Relaxed point defects in PS2IZn4 (I-4)

Each is one defect in a periodic cell, named by the atoms that it adds and removes. Nearby atoms may have rearranged, and its site needn't be the most stable one. Unless it was free, the lattice is the bulk crystal's, which may come from another functional.

Zn in place of one S atom (I6P6S11Zn25, charge +4), loosely relaxed in r2SCAN:
48
Lattice="2.8032 -8.4096 -5.6419 2.8032 8.4096 -5.6419 8.4096 -2.8032 5.6419" pbc="T T T"
S 5.543 -2.89 -8.451
I 8.357 -0.001 -8.392
Zn 3.941 -1.773 -7.313
Zn 7.285 -2.089 -7.238
Zn 4.081 2.181 -7.226
Zn 4.351 -4.331 -6.719
P 8.489 -2.85 -5.55
P 2.787 2.834 -5.557
S 5.666 -5.698 -5.522
Zn 12.911 -4.438 -4.658
Zn 9.432 -1.023 -4.591
Zn 4.198 4.303 -4.604
Zn 3.981 -6.893 -4.38
Zn 7.242 -4.388 -4.398
Zn 7.663 1.725 -3.991
Zn 3.617 -1.597 -3.935
S 2.883 -5.439 -2.903
I 11.225 -2.673 -2.869
S 8.425 -5.585 -2.799
I 5.69 -2.731 -2.838
S 8.467 0.03 -2.77
I 5.589 2.816 -2.782
S 8.398 5.604 -2.806
S 2.785 0.079 -2.746
Zn 9.63 -10.054 -1.234
Zn 7.169 -6.749 -1.23
Zn 4.066 -4.307 -1.183
Zn 1.542 -1.115 -1.168
Zn 7.188 -1.098 -1.158
Zn 9.682 1.221 -1.163
Zn 7.254 4.439 -1.164
Zn 9.461 -4.396 -1.141
Zn 4.108 1.147 -1.14
S 8.378 -8.394 -0.066
P 5.648 -5.506 -0.06
P 11.205 -11.159 0.003
P 11.193 -5.601 -0.023
S 2.846 -2.704 0
S 8.427 -2.734 0.025
S 8.413 2.78 0.012
P 5.654 0.026 0.072
Zn 9.89 -7.229 1.198
Zn 6.785 -3.946 1.194
Zn 10.048 -1.591 1.233
Zn 4.475 -1.516 1.271
Zn 6.811 1.581 1.267
I 8.448 -5.573 2.806
I 8.425 -0.025 2.85

Zn in place of one S atom (I6P6S11Zn25, charge -2), relaxed in r2SCAN:
48
Lattice="2.8032 -8.4096 -5.6419 2.8032 8.4096 -5.6419 8.4096 -2.8032 5.6419" pbc="T T T"
S 5.621 -2.726 -8.489
Zn 5.61 2.83 -8.35
Zn 4.421 -3.878 -6.872
Zn 6.849 -1.535 -6.858
Zn 4.416 1.613 -6.815
S 5.617 -5.571 -5.731
P 8.394 -2.777 -5.676
S 5.616 -0.064 -5.497
P 2.794 2.751 -5.532
P 8.469 2.824 -5.538
S 5.633 5.671 -5.488
Zn 3.575 -6.587 -4.787
Zn 7.2 -4.34 -4.462
Zn 12.798 -4.316 -4.425
Zn 4.002 -1.312 -4.361
Zn 9.579 -1.234 -4.441
Zn 7.286 1.216 -4.411
Zn 3.968 4.381 -4.43
I 5.378 -8.19 -2.89
I 11.106 -2.857 -2.852
S 8.372 5.581 -2.851
S 8.352 -5.603 -2.839
I 5.73 -2.759 -2.75
S 2.816 -0.041 -2.767
S 8.462 0.01 -2.773
I 11.455 2.542 -2.837
I 5.618 2.785 -2.809
Zn 9.566 -10.108 -1.229
Zn 7.08 -6.779 -1.237
Zn 9.613 -4.41 -1.249
Zn 1.576 -1.301 -1.214
Zn 7.196 -1.163 -1.17
Zn 4.052 1.179 -1.192
Zn 9.733 1.151 -1.168
Zn 7.154 4.431 -1.21
Zn 4.033 -4.435 -1.14
S 8.327 -8.449 -0.13
P 11.215 -5.539 -0.067
P 5.619 0.024 0.04
S 8.415 2.8 -0.022
S 8.423 -2.81 0.072
Zn 10.348 -7.49 0.828
Zn 6.781 1.605 1.214
Zn 6.878 -4.111 1.306
Zn 10.037 -1.589 1.298
Zn 4.391 -1.468 1.286
I 8.378 0.012 2.874
P 8.374 -2.897 5.51

Zn in place of one S atom (I6P6S11Zn25, charge -4), loosely relaxed in r2SCAN:
48
Lattice="2.8032 -8.4096 -5.6419 2.8032 8.4096 -5.6419 8.4096 -2.8032 5.6419" pbc="T T T"
S 5.517 -3.02 -8.565
I 8.281 0.013 -8.406
Zn 4.218 -4.242 -7.024
Zn 4.738 1.932 -6.789
Zn 6.43 -2.057 -6.649
Zn 5.711 0.045 -5.776
P 8.373 -2.882 -5.69
S 5.571 -5.618 -5.614
S 10.962 -0.007 -5.631
P 2.948 2.772 -5.613
P 13.87 -2.748 -5.494
S 5.603 5.663 -5.533
Zn 4.092 -1.534 -5.269
Zn 7.356 1.432 -4.902
Zn 8.493 -0.743 -4.786
Zn 3.05 0.597 -4.764
Zn 3.932 -6.784 -4.394
Zn 7.16 -4.327 -4.412
Zn 4.095 4.265 -4.39
Zn 12.739 -4.315 -4.235
S 8.346 -5.602 -2.875
S 2.845 -5.323 -2.945
I 5.594 -2.597 -2.917
I 11.136 -2.721 -2.833
I 5.704 2.697 -2.77
I 11.189 2.823 -2.725
S 8.394 5.586 -2.738
S 2.781 -0.03 -2.484
S 8.401 0.097 -2.527
Zn 9.637 -4.371 -1.312
Zn 4.111 -4.154 -1.294
Zn 7.13 -6.698 -1.208
Zn 9.54 -9.95 -1.114
Zn 7.181 4.346 -1.133
Zn 7.32 -1.172 -1.005
Zn 1.471 -1.06 -1.011
Zn 4.056 1.086 -1.039
Zn 9.669 1.068 -0.966
P 11.007 -5.894 -0.265
P 5.734 -5.244 -0.091
S 8.603 -2.801 0.046
S 8.421 2.785 0.137
P 5.656 -0.043 0.152
Zn 9.811 -7.205 1.134
Zn 6.952 -3.854 1.239
Zn 6.844 1.504 1.348
Zn 4.4 -1.528 1.352
I 8.434 -0.311 2.71

Zn in place of one S atom (I6P6S11Zn25, charge +1, atomic moments summing to 0.5 μB), relaxed in r2SCAN:
48
Lattice="2.8032 -8.4096 -5.6419 2.8032 8.4096 -5.6419 8.4096 -2.8032 5.6419" pbc="T T T"
S 5.558 -2.847 -8.52
Zn 7.063 -1.884 -7.141
Zn 4.379 1.792 -7.064
Zn 4.34 -3.99 -6.847
S 5.595 -5.605 -5.664
Zn 5.439 0.043 -5.656
P 8.407 -2.809 -5.593
P 13.983 -2.794 -5.643
P 2.845 2.736 -5.633
S 5.584 5.603 -5.619
Zn 3.935 -6.807 -4.485
Zn 12.803 -4.357 -4.464
Zn 9.606 -1.21 -4.456
Zn 3.983 4.335 -4.469
Zn 7.198 -4.401 -4.43
Zn 3.949 -1.369 -4.26
Zn 7.578 1.518 -4.086
S 2.822 -5.466 -2.938
I 5.569 -8.388 -2.837
S 8.405 -5.593 -2.823
I 5.651 -2.862 -2.751
I 11.219 -2.791 -2.849
S 8.453 -0.052 -2.752
S 2.76 -0.034 -2.77
I 5.593 2.752 -2.796
I 11.184 2.792 -2.812
S 8.372 5.588 -2.815
Zn 9.633 -10.043 -1.238
Zn 7.181 -6.777 -1.227
Zn 3.992 -4.412 -1.201
Zn 9.643 -4.391 -1.233
Zn 1.521 -1.189 -1.176
Zn 7.147 -1.187 -1.15
Zn 4 1.128 -1.18
Zn 7.181 4.414 -1.175
Zn 9.688 1.161 -1.142
S 8.389 -8.405 -0.037
P 5.611 -5.576 -0.045
P 11.209 -5.565 -0.04
S 8.412 -2.804 0.015
P 5.592 0.006 0.023
S 8.396 2.771 0.007
Zn 9.988 -7.104 1.125
Zn 6.78 -4.016 1.207
Zn 4.43 -1.575 1.21
Zn 10.053 -1.613 1.227
Zn 6.772 1.548 1.239
I 8.416 -0.018 2.817

Zn in place of one S atom (I6P6S11Zn25, charge +3, atomic moments summing to 0.5 μB), relaxed in r2SCAN:
48
Lattice="2.8032 -8.4096 -5.6419 2.8032 8.4096 -5.6419 8.4096 -2.8032 5.6419" pbc="T T T"
S 5.545 -2.886 -8.492
I 8.362 0.006 -8.427
Zn 4.054 2.09 -7.24
Zn 7.118 -1.916 -7.116
Zn 4.355 -4.205 -6.877
Zn 4.548 -1.314 -6.622
S 5.623 -5.642 -5.611
P 8.465 -2.829 -5.583
P 13.985 -2.788 -5.632
P 2.799 2.816 -5.559
Zn 12.855 -4.428 -4.551
Zn 9.542 -1.113 -4.529
Zn 4.091 4.362 -4.499
Zn 3.979 -6.873 -4.449
Zn 7.226 -4.387 -4.432
Zn 3.618 -1.597 -4.003
Zn 7.67 1.661 -4.004
S 2.864 -5.487 -2.9
S 8.397 -5.599 -2.827
I 5.65 -2.763 -2.829
I 11.256 -2.795 -2.849
S 2.748 0.037 -2.764
S 8.484 -0.01 -2.762
I 5.59 2.778 -2.811
S 8.392 5.601 -2.821
Zn 9.632 -10.059 -1.234
Zn 7.176 -6.773 -1.23
Zn 4.028 -4.361 -1.172
Zn 9.545 -4.378 -1.244
Zn 1.522 -1.159 -1.165
Zn 7.175 -1.122 -1.158
Zn 4.061 1.151 -1.17
Zn 7.205 4.425 -1.21
Zn 9.671 1.204 -1.142
P 11.21 -5.591 -0.128
P 5.642 -5.536 -0.057
S 8.415 -8.386 -0.044
S 2.813 -2.755 0.005
S 8.421 -2.772 -0.009
P 5.609 0.009 0.037
S 8.393 2.788 -0.007
Zn 9.976 -7.163 1.179
Zn 6.785 -3.966 1.184
Zn 10.021 -1.598 1.214
Zn 4.443 -1.545 1.246
Zn 6.771 1.581 1.215
I 8.433 -5.6 2.797
I 8.39 -0.032 2.8

Zn in place of one S atom (I6P6S11Zn25, charge -1, atomic moments summing to 0.5 μB), relaxed in r2SCAN:
48
Lattice="2.8032 -8.4096 -5.6419 2.8032 8.4096 -5.6419 8.4096 -2.8032 5.6419" pbc="T T T"
S 5.618 -2.692 -8.475
Zn 5.613 2.811 -8.409
Zn 4.419 -3.876 -6.893
Zn 6.875 -1.532 -6.853
Zn 4.53 1.732 -6.61
S 5.626 -5.56 -5.749
P 8.406 -2.771 -5.657
S 5.634 -0.055 -5.487
P 2.785 2.79 -5.52
P 8.473 2.771 -5.543
S 5.597 5.646 -5.518
Zn 3.656 -6.578 -4.846
Zn 7.191 -4.314 -4.442
Zn 12.796 -4.295 -4.428
Zn 4.001 -1.319 -4.366
Zn 9.609 -1.254 -4.416
Zn 7.307 1.181 -4.367
Zn 3.95 4.403 -4.378
I 5.415 -8.222 -2.897
I 11.397 2.571 -2.858
S 8.356 5.565 -2.87
S 8.378 -5.575 -2.848
I 11.226 -2.758 -2.798
S 2.805 -0.042 -2.799
S 8.448 -0.041 -2.752
I 5.621 2.787 -2.798
I 5.621 -2.847 -2.733
Zn 9.572 -10.115 -1.273
Zn 7.108 -6.784 -1.273
Zn 9.646 -4.376 -1.271
Zn 1.561 -1.289 -1.252
Zn 7.147 -1.201 -1.179
Zn 4.044 1.166 -1.219
Zn 9.708 1.16 -1.179
Zn 7.154 4.427 -1.199
Zn 3.932 -4.55 -0.975
S 8.34 -8.457 -0.142
P 11.219 -5.543 -0.082
S 8.413 -2.816 0.04
P 5.602 0.019 0.027
S 8.418 2.807 -0.01
Zn 10.299 -7.462 0.8
Zn 6.78 1.597 1.206
Zn 6.862 -4.101 1.272
Zn 10.019 -1.595 1.271
Zn 4.38 -1.485 1.267
I 8.389 0.015 2.85
P 8.38 -2.876 5.5

Zn in place of one S atom (I6P6S11Zn25, charge -3, atomic moments summing to 0.5 μB), relaxed in r2SCAN:
48
Lattice="2.8032 -8.4096 -5.6419 2.8032 8.4096 -5.6419 8.4096 -2.8032 5.6419" pbc="T T T"
S 5.559 -2.917 -8.494
I 8.312 -0.032 -8.389
Zn 4.223 -4.174 -7.03
Zn 4.493 1.973 -6.877
Zn 6.434 -1.807 -6.52
S 5.547 -5.581 -5.611
P 8.366 -2.797 -5.65
S 11.094 -0.037 -5.639
Zn 5.529 0.225 -5.61
S 5.624 5.625 -5.554
P 13.914 -2.79 -5.516
Zn 4.1 -1.543 -5.265
Zn 3.143 0.694 -4.735
Zn 7.261 1.325 -4.512
Zn 3.96 -6.828 -4.399
Zn 7.163 -4.319 -4.42
Zn 9.448 -1.233 -4.387
Zn 4.003 4.339 -4.422
Zn 12.774 -4.371 -4.299
S 8.3 -5.645 -2.882
S 2.866 -5.393 -2.916
I 5.545 -2.686 -2.873
I 11.151 -2.747 -2.818
S 8.41 0.101 -2.769
I 11.215 2.829 -2.779
S 8.409 5.599 -2.783
I 5.613 2.821 -2.708
S 2.738 0.007 -2.524
Zn 9.509 -4.4 -1.299
Zn 9.648 -10 -1.198
Zn 7.094 -6.77 -1.216
Zn 4.134 -4.311 -1.203
Zn 7.198 -1.173 -1.199
Zn 7.14 4.436 -1.164
Zn 4.004 1.133 -1.072
Zn 9.602 1.192 -1.111
Zn 1.514 -1.12 -1.036
P 10.977 -5.843 -0.279
S 8.48 -2.751 -0.072
P 5.687 -5.466 0.039
P 11.202 0.052 0.016
P 5.645 -0.004 0.059
S 8.367 2.82 0.083
Zn 6.903 -3.89 1.146
Zn 9.909 -7.189 1.169
Zn 4.428 -1.514 1.293
Zn 6.828 1.487 1.324
I 8.454 -0.258 2.674

Zn in place of one S atom (I6P6S11Zn25, charge -5, atomic moments summing to 0.4 μB), loosely relaxed in r2SCAN:
48
Lattice="2.8032 -8.4096 -5.6419 2.8032 8.4096 -5.6419 8.4096 -2.8032 5.6419" pbc="T T T"
S 5.543 -2.969 -8.669
I 8.374 -0.003 -8.453
Zn 4.717 1.714 -6.984
Zn 4.311 -3.935 -6.843
Zn 6.395 -2.131 -6.651
Zn 5.888 0.098 -5.781
P 8.373 -2.962 -5.698
S 11.052 -0.058 -5.661
P 3.026 2.645 -5.667
S 5.524 -5.597 -5.583
P 13.911 -2.792 -5.561
Zn 4.361 -1.65 -5.231
Zn 8.035 -0.883 -4.841
Zn 3.689 0.596 -4.578
Zn 4.04 4.295 -4.538
Zn 3.926 -6.837 -4.423
Zn 7.143 -4.378 -4.412
Zn 12.733 -4.291 -4.28
Zn 7.272 1.411 -4.346
S 2.833 -5.357 -3.016
I 11.076 -2.727 -2.908
S 8.307 -5.598 -2.827
I 5.573 -2.725 -2.785
S 8.426 5.617 -2.778
I 11.185 2.814 -2.738
I 5.639 2.862 -2.668
S 8.436 0.155 -2.596
S 2.57 0.208 -2.53
Zn 9.529 -4.264 -1.294
Zn 9.635 -9.926 -1.179
Zn 4.071 -4.429 -1.214
Zn 7.167 -6.752 -1.138
Zn 1.505 -1.156 -1.095
Zn 7.193 -1.083 -1.13
Zn 7.3 4.42 -1.102
Zn 3.946 1.108 -1.034
Zn 9.698 0.981 -0.895
P 10.944 -5.673 -0.191
S 2.849 -2.78 0.038
S 8.43 -2.686 -0.027
P 5.676 -5.462 0.066
P 5.6 0.029 0.101
S 8.431 2.758 0.111
Zn 9.839 -7.187 1.046
Zn 6.89 -3.867 1.137
Zn 4.412 -1.512 1.311
Zn 6.801 1.533 1.359
I 8.431 -0.11 2.743

Zn in place of one P atom (I6P5S12Zn25, charge +1), relaxed in r2SCAN:
48
Lattice="2.8032 -8.4096 -5.6419 2.8032 8.4096 -5.6419 8.4096 -2.8032 5.6419" pbc="T T T"
S 5.676 -2.814 -8.47
S 5.524 2.975 -8.37
Zn 4.347 1.579 -6.856
Zn 4.4 -3.838 -6.839
Zn 6.867 -1.569 -6.847
S 5.664 -5.47 -5.677
P 8.45 -2.75 -5.668
P 2.808 -2.715 -5.634
S 5.564 -0.02 -5.59
P 2.793 2.711 -5.585
P 8.362 2.834 -5.577
Zn 2.755 -8.157 -5.48
S 5.617 5.545 -5.457
Zn 3.888 -6.305 -4.505
Zn 7.268 -4.265 -4.425
Zn 9.618 -1.271 -4.381
Zn 7.22 1.197 -4.418
Zn 3.903 -1.199 -4.29
Zn 4.026 4.194 -4.318
I 11.446 -2.855 -3.024
I 5.46 -8.286 -2.903
S 8.399 -5.546 -2.834
I 5.573 -2.8 -2.78
S 8.382 -0.075 -2.814
I 11.099 2.729 -2.826
I 5.623 2.688 -2.73
S 2.556 -0.113 -2.582
Zn 9.421 -9.562 -1.398
Zn 7.078 -6.657 -1.253
Zn 9.675 -4.386 -1.257
Zn 7.123 -1.175 -1.179
Zn 9.613 1.016 -1.191
Zn 7.191 4.419 -1.172
Zn 4.025 -4.38 -1.13
Zn 3.939 1.101 -1.137
Zn 1.292 -1.566 -0.973
S 8.396 2.714 -0.057
S 8.308 -8.256 0.043
S 8.414 -2.797 -0.011
P 5.567 -0.013 0.055
Zn 10.342 3.628 0.836
Zn 10.014 -7.058 1.207
Zn 6.787 -3.995 1.184
Zn 6.736 1.585 1.208
Zn 10.047 -1.669 1.288
Zn 4.404 -1.526 1.324
I 8.439 0.077 2.822
S 5.676 -2.763 2.918

Zn in place of one P atom (I6P5S12Zn25, charge +3), relaxed in r2SCAN:
48
Lattice="2.8032 -8.4096 -5.6419 2.8032 8.4096 -5.6419 8.4096 -2.8032 5.6419" pbc="T T T"
S 5.631 -2.819 -8.456
I 8.367 -0.03 -8.513
S 5.542 2.844 -8.453
Zn 4.379 -3.951 -6.792
Zn 6.808 -1.588 -6.812
Zn 4.385 1.603 -6.797
S 5.682 -5.569 -5.675
P 8.401 -2.769 -5.676
Zn 2.815 -8.381 -5.649
P 2.817 -2.75 -5.648
S 5.619 0.018 -5.627
S 11.171 0.075 -5.589
P 8.404 2.804 -5.613
S 5.599 5.539 -5.574
Zn 7.292 -4.298 -4.397
Zn 4.017 -1.212 -4.444
Zn 9.524 -1.228 -4.443
Zn 7.237 1.24 -4.411
Zn 3.95 4.274 -4.397
Zn 4.396 -6.411 -4.06
Zn 12.397 -4.808 -4.085
I 11.274 -2.783 -2.886
S 8.414 -5.605 -2.834
I 5.591 -2.823 -2.819
S 8.403 -0.006 -2.83
S 2.807 0.051 -2.827
I 5.612 2.786 -2.811
I 11.179 2.842 -2.76
S 8.401 5.578 -2.823
Zn 9.244 -9.602 -1.559
Zn 1.964 -1.577 -1.553
Zn 7.146 -6.71 -1.227
Zn 4.067 -4.446 -1.192
Zn 9.642 -4.433 -1.227
Zn 7.172 -1.191 -1.248
Zn 9.641 1.093 -1.215
Zn 4.099 1.157 -1.207
Zn 7.112 4.438 -1.228
S 8.342 2.743 -0.075
S 8.407 -2.816 -0.049
P 5.618 -0.048 -0.011
P 11.202 -0.035 -0.004
Zn 6.806 -4.011 1.14
Zn 10.008 -1.618 1.135
Zn 10.057 -7.1 1.188
Zn 4.446 -1.596 1.17
Zn 6.71 1.538 1.199
I 8.447 -0.043 2.864

Zn in place of one P atom (I6P5S12Zn25, charge +5), loosely relaxed in r2SCAN:
48
Lattice="2.8032 -8.4096 -5.6419 2.8032 8.4096 -5.6419 8.4096 -2.8032 5.6419" pbc="T T T"
S 5.672 -2.882 -8.469
I 8.351 -0.022 -8.533
Zn 6.831 -1.632 -6.859
Zn 4.414 -4.024 -6.837
Zn 4.48 1.577 -6.593
P 2.917 -2.672 -5.763
S 5.732 -5.595 -5.738
P 8.418 -2.826 -5.745
S 5.729 -0.023 -5.612
P 8.443 2.764 -5.541
S 5.556 5.553 -5.545
Zn 7.312 -4.33 -4.456
Zn 4.069 -1.176 -4.463
Zn 9.361 -1.229 -4.515
Zn 3.955 4.201 -4.397
Zn 7.257 1.217 -4.34
Zn 12.396 -5.071 -4.096
Zn 4.535 -6.324 -4.045
Zn 12.294 -0.942 -3.945
S 8.455 -5.634 -2.895
I 11.289 -2.977 -2.86
I 5.58 -2.893 -2.855
S 2.846 0.036 -2.876
S 2.777 -5.561 -2.846
S 8.42 -0.068 -2.817
I 5.641 2.755 -2.832
S 8.394 5.551 -2.842
I 11.197 2.866 -2.714
Zn 9.167 -9.521 -1.724
Zn 2.106 -1.645 -1.649
Zn 6.994 -6.55 -1.432
Zn 7.164 -1.261 -1.265
Zn 4.135 1.111 -1.25
Zn 7.159 4.388 -1.252
Zn 9.651 1.048 -1.234
Zn 9.502 -4.557 -1.132
Zn 4.208 -4.278 -0.958
S 8.399 -2.859 -0.051
S 8.337 2.664 -0.123
S 8.389 -8.34 0.043
P 5.614 -0.116 -0.044
P 11.198 -0.076 -0.023
Zn 10.016 -1.679 1.107
Zn 6.735 1.444 1.145
Zn 6.834 -4.01 1.176
Zn 4.442 -1.619 1.168
Zn 10.153 -6.748 1.273
I 8.475 -0.095 2.853

Zn in place of one P atom (I6P5S12Zn25, charge -1), relaxed in r2SCAN:
48
Lattice="2.8032 -8.4096 -5.6419 2.8032 8.4096 -5.6419 8.4096 -2.8032 5.6419" pbc="T T T"
S 5.568 -2.733 -8.553
Zn 4.381 -3.903 -6.945
Zn 6.861 -1.615 -6.934
Zn 4.369 1.636 -6.902
S 5.76 -5.442 -5.766
P 2.823 -2.792 -5.66
P 8.451 -2.733 -5.69
S 5.621 0.003 -5.685
S 11.097 0.166 -5.528
S 5.724 5.441 -5.518
Zn 3.985 -6.56 -4.817
Zn 3.981 -1.199 -4.468
Zn 7.229 1.24 -4.451
Zn 7.322 -4.281 -4.448
Zn 9.562 -1.21 -4.391
Zn 3.933 4.351 -4.426
I 5.589 -8.35 -2.857
I 11.225 -2.826 -2.855
S 2.834 -5.595 -2.847
S 8.408 -5.578 -2.832
I 5.609 -2.826 -2.833
S 2.787 -0.045 -2.826
S 8.327 -0.037 -2.809
I 5.583 2.752 -2.832
I 11.246 2.823 -2.745
S 8.472 5.638 -2.718
Zn 9.635 1.116 -1.266
Zn 7.119 -6.733 -1.248
Zn 4.068 -4.503 -1.218
Zn 9.673 -4.401 -1.216
Zn 7.122 -1.211 -1.165
Zn 4.012 1.138 -1.223
Zn 7.16 4.415 -1.238
Zn 1.817 -1.212 -0.863
Zn 9.457 -10 -0.781
S 8.227 2.627 -0.098
P 5.63 -5.584 0.042
S 8.398 -2.818 0.018
P 5.526 -0.074 0.028
Zn 0.053 -0.003 0.009
P 11.203 -0.02 -0.024
Zn 9.967 3.845 0.792
Zn 10.038 -1.571 1.223
Zn 10.043 -7.115 1.251
Zn 6.794 -4.039 1.289
Zn 4.448 -1.635 1.323
Zn 6.708 1.447 1.263
I 8.387 -0.039 2.851

Zn in place of one P atom (I6P5S12Zn25, charge -3), loosely relaxed in r2SCAN:
48
Lattice="2.8032 -8.4096 -5.6419 2.8032 8.4096 -5.6419 8.4096 -2.8032 5.6419" pbc="T T T"
S 5.611 -2.845 -8.36
Zn 6.864 -1.633 -6.85
Zn 4.385 -3.986 -6.798
Zn 4.375 1.72 -6.847
S 5.782 -5.523 -5.664
S 5.599 0.008 -5.659
P 8.38 2.816 -5.654
P 2.809 -2.83 -5.592
P 8.474 -2.739 -5.618
S 5.573 5.636 -5.632
Zn 4.252 -7.034 -4.776
Zn 13.268 -2.26 -4.685
Zn 7.324 -4.288 -4.387
Zn 3.915 -1.164 -4.449
Zn 9.677 -1.168 -4.445
Zn 7.226 1.242 -4.447
Zn 3.97 4.472 -4.447
S 2.716 -0.003 -2.871
S 8.321 5.563 -2.907
S 8.414 -5.591 -2.796
I 5.597 -2.8 -2.817
S 8.366 -0.018 -2.835
I 5.589 2.769 -2.834
I 5.697 -8.414 -2.741
S 2.867 -5.569 -2.744
I 11.1 -2.791 -2.65
Zn 3.971 1.085 -1.274
Zn 9.639 1.195 -1.294
Zn 7.14 -1.19 -1.195
Zn 7.192 4.452 -1.201
Zn 7.174 -6.758 -1.143
Zn 3.936 -4.393 -1.082
Zn 9.638 -4.442 -1.126
Zn 0.792 -0.495 -0.688
S 8.326 2.736 -0.068
S 8.407 -8.318 0.006
S 8.364 -2.803 0.046
P 5.558 -0.018 -0.007
P 11.195 0.08 -0.005
Zn 10.383 3.781 0.762
Zn 6.764 -4.111 1.248
Zn 4.363 -1.614 1.156
Zn 10.072 -1.52 1.197
Zn 6.744 1.542 1.196
Zn 10.058 -7.231 1.271
I 8.421 -5.628 2.8
I 8.4 0.065 2.784
Zn 7.096 -2.046 4.295

Zn in place of one P atom (I6P5S12Zn25, charge +2, atomic moments summing to 0.5 μB), relaxed in r2SCAN:
48
Lattice="2.8032 -8.4096 -5.6419 2.8032 8.4096 -5.6419 8.4096 -2.8032 5.6419" pbc="T T T"
Zn 5.671 -0.058 -10.978
S 5.59 -2.802 -8.434
I 8.376 0.043 -8.448
S 5.575 2.851 -8.431
Zn 4.378 -3.908 -6.774
Zn 6.818 -1.582 -6.823
Zn 4.341 1.629 -6.831
S 5.688 -5.505 -5.647
P 2.805 -2.728 -5.613
P 8.409 -2.744 -5.645
S 5.598 0.039 -5.626
P 8.38 2.834 -5.57
S 11.166 0.111 -5.539
S 5.569 5.552 -5.543
Zn 4.141 -6.58 -4.366
Zn 12.643 -4.651 -4.394
Zn 7.282 -4.282 -4.385
Zn 4.003 -1.184 -4.415
Zn 9.554 -1.235 -4.381
Zn 7.209 1.248 -4.387
Zn 3.906 4.294 -4.359
I 11.272 -2.816 -2.874
S 8.399 -5.575 -2.799
I 5.577 -2.802 -2.788
S 8.372 -0.008 -2.805
S 2.779 0.06 -2.782
I 5.589 2.796 -2.788
S 8.378 5.594 -2.789
I 11.159 2.855 -2.743
Zn 9.173 -9.543 -1.556
Zn 1.893 -1.543 -1.489
Zn 7.131 -6.666 -1.186
Zn 4.051 -4.437 -1.184
Zn 9.657 -4.406 -1.217
Zn 7.134 -1.169 -1.202
Zn 9.593 1.111 -1.19
Zn 4.056 1.204 -1.157
Zn 7.114 4.421 -1.178
S 8.395 -2.794 -0.021
P 5.57 -0.034 0.034
P 11.172 -0.02 0.013
S 8.283 2.706 -0.035
Zn 10.082 -7.087 1.247
Zn 6.791 -3.98 1.171
Zn 4.378 -1.559 1.238
Zn 9.988 -1.594 1.183
Zn 6.688 1.535 1.252
I 8.42 -0.029 2.912

Zn in place of one P atom (I6P5S12Zn25, charge +4, atomic moments summing to 0.5 μB), loosely relaxed in r2SCAN:
48
Lattice="2.8032 -8.4096 -5.6419 2.8032 8.4096 -5.6419 8.4096 -2.8032 5.6419" pbc="T T T"
I 8.35 -0.017 -8.524
S 5.532 2.853 -8.484
S 5.653 -2.847 -8.443
Zn 4.397 -3.985 -6.799
Zn 6.825 -1.594 -6.825
Zn 4.421 1.615 -6.71
S 5.709 -5.582 -5.708
P 8.412 -2.786 -5.698
P 2.859 -2.71 -5.686
S 5.658 0.011 -5.624
S 11.194 0.073 -5.552
P 8.432 2.761 -5.573
S 5.59 5.519 -5.555
Zn 12.94 -1.405 -4.599
Zn 7.299 -4.322 -4.434
Zn 4.052 -1.193 -4.441
Zn 9.438 -1.216 -4.45
Zn 7.22 1.234 -4.362
Zn 3.947 4.234 -4.379
Zn 4.399 -6.43 -4.134
Zn 12.354 -4.994 -4.035
S 8.44 -5.617 -2.866
I 11.324 -2.819 -2.904
I 5.597 -2.87 -2.816
S 2.831 0.042 -2.85
S 8.388 -0.027 -2.81
I 5.624 2.783 -2.796
S 8.398 5.569 -2.823
I 11.17 2.896 -2.692
Zn 9.27 -9.606 -1.599
Zn 2.103 -1.658 -1.631
Zn 7.082 -6.651 -1.34
Zn 9.568 -4.495 -1.174
Zn 7.158 -1.225 -1.242
Zn 4.116 1.134 -1.224
Zn 9.634 1.074 -1.217
Zn 7.14 4.423 -1.224
Zn 4.133 -4.403 -1.09
S 8.326 2.701 -0.083
S 8.401 -2.84 -0.048
P 5.602 -0.089 -0.019
P 11.185 -0.052 0.002
Zn 10.001 -1.649 1.137
Zn 6.805 -4.01 1.159
Zn 4.436 -1.61 1.185
Zn 6.717 1.473 1.179
Zn 10.017 -6.875 1.256
I 8.461 -0.059 2.868

Zn in place of one P atom (I6P5S12Zn25, charge -2, atomic moments summing to 0.6 μB), relaxed in r2SCAN:
48
Lattice="2.8032 -8.4096 -5.6419 2.8032 8.4096 -5.6419 8.4096 -2.8032 5.6419" pbc="T T T"
S 5.576 -2.792 -8.448
Zn 4.384 -3.978 -6.886
Zn 6.887 -1.628 -6.918
Zn 4.357 1.661 -6.878
S 5.741 -5.501 -5.694
P 2.824 -2.814 -5.656
P 8.469 -2.745 -5.663
S 5.639 0.014 -5.701
S 5.667 5.477 -5.557
S 11.125 0.141 -5.545
Zn 3.918 -6.611 -4.689
Zn 7.325 -4.315 -4.454
Zn 4.01 -1.207 -4.516
Zn 9.603 -1.214 -4.39
Zn 7.232 1.243 -4.445
Zn 3.9 4.4 -4.431
S 2.848 -0.029 -2.912
I 5.614 -8.368 -2.833
S 8.416 -5.597 -2.828
S 2.809 -5.54 -2.775
I 5.612 -2.834 -2.835
I 11.227 -2.822 -2.817
S 8.348 -0.027 -2.816
I 5.584 2.77 -2.835
I 11.219 2.829 -2.78
Zn 9.623 1.162 -1.26
Zn 7.133 -6.762 -1.235
Zn 4.038 -4.484 -1.152
Zn 9.684 -4.414 -1.22
Zn 7.128 -1.21 -1.191
Zn 3.973 1.128 -1.217
Zn 7.196 4.435 -1.232
Zn 1.783 -1.136 -0.98
Zn 9.517 -10.038 -0.875
S 8.239 2.656 -0.072
P 5.635 -5.595 0.031
S 8.398 -2.82 0.003
P 5.528 -0.072 -0.004
Zn 0.059 -0.01 0.014
P 11.185 0.01 -0.021
Zn 10.015 3.881 0.88
Zn 10.038 -1.566 1.207
Zn 6.712 1.45 1.233
Zn 10.036 -7.126 1.259
Zn 6.769 -4.031 1.27
Zn 4.406 -1.629 1.258
S 5.609 -2.769 2.844
I 8.392 -0.029 2.815
